Relaxed crystal structures

CsSc(SeO4)2 (P-3), relaxed in HSE06:
{"group": "P-3", "cell": {"a": 5.289, "c": 9.143}, "sites": [["Cs", "1a", 0, 0, 0], ["Sc", "1b", 0, 0, 0.5], ["Se", "2d", "1/3", "2/3", 0.3033], ["O", "2d", "1/3", "2/3", 0.1271], ["O", "6g", 0.078, 0.3489, 0.3639]]}

CsSc(SO4)2 (P-3m1), relaxed in HSE06:
{"group": "P-3m1", "cell": {"a": 5.28, "c": 8.708}, "sites": [["Cs", "1a", 0, 0, 0], ["Sc", "1b", 0, 0, 0.5], ["S", "2d", "1/3", "2/3", 0.2991], ["O", "2d", "1/3", "2/3", 0.1333], ["O", "6i", 0.182, 0.818, 0.358]]}

CsSc(SeO4)2 (P-3m1), relaxed in HSE06:
{"group": "P-3m1", "cell": {"a": 5.521, "c": 8.821}, "sites": [["Cs", "1a", 0, 0, 0], ["Sc", "1b", 0, 0, 0.5], ["Se", "2d", "1/3", "2/3", 0.2945], ["O", "2d", "1/3", "2/3", 0.1123], ["O", "6i", 0.1727, 0.8273, 0.3575]]}

LaScTeO6 (P312), relaxed in HSE06:
{"group": "P312", "cell": {"a": 5.331, "c": 5.125}, "sites": [["La", "1a", 0, 0, 0], ["Sc", "1d", "1/3", "2/3", 0.5], ["Te", "1f", "2/3", "1/3", 0.5], ["O", "6l", 0.3804, 0.3549, 0.289]]}

ScTaO4 (I-4m2), relaxed in HSE06:
{"group": "I-4m2", "cell": {"a": 3.915, "c": 10.278}, "sites": [["Sc", "2a", 0, 0, 0], ["Ta", "2c", 0, 0.5, 0.25], ["O", "4e", 0, 0, 0.2175], ["O", "4f", 0, 0.5, 0.0588]]}

ScSbO4 (I-4m2), relaxed in HSE06:
{"group": "I-4m2", "cell": {"a": 3.911, "c": 10.375}, "sites": [["Sc", "2a", 0, 0, 0], ["Sb", "2c", 0, 0.5, 0.25], ["O", "4e", 0, 0, 0.2132], ["O", "4f", 0, 0.5, 0.0625]]}

ScGaTa2O8 (P-4m2), relaxed in HSE06:
{"group": "P-4m2", "cell": {"a": 3.87, "c": 10.114}, "sites": [["Sc", "1a", 0, 0, 0], ["Ga", "1c", 0.5, 0.5, 0.5], ["Ta", "2g", 0, 0.5, 0.2581], ["O", "2g", 0, 0.5, 0.0628], ["O", "2e", 0, 0, 0.2214], ["O", "2f", 0.5, 0.5, 0.2959], ["O", "2g", 0, 0.5, 0.4541]]}

ScNbO4 (I-4m2), relaxed in HSE06:
{"group": "I-4m2", "cell": {"a": 3.916, "c": 10.221}, "sites": [["Sc", "2a", 0, 0, 0], ["Nb", "2c", 0, 0.5, 0.25], ["O", "4e", 0, 0, 0.2176], ["O", "4f", 0, 0.5, 0.0586]]}
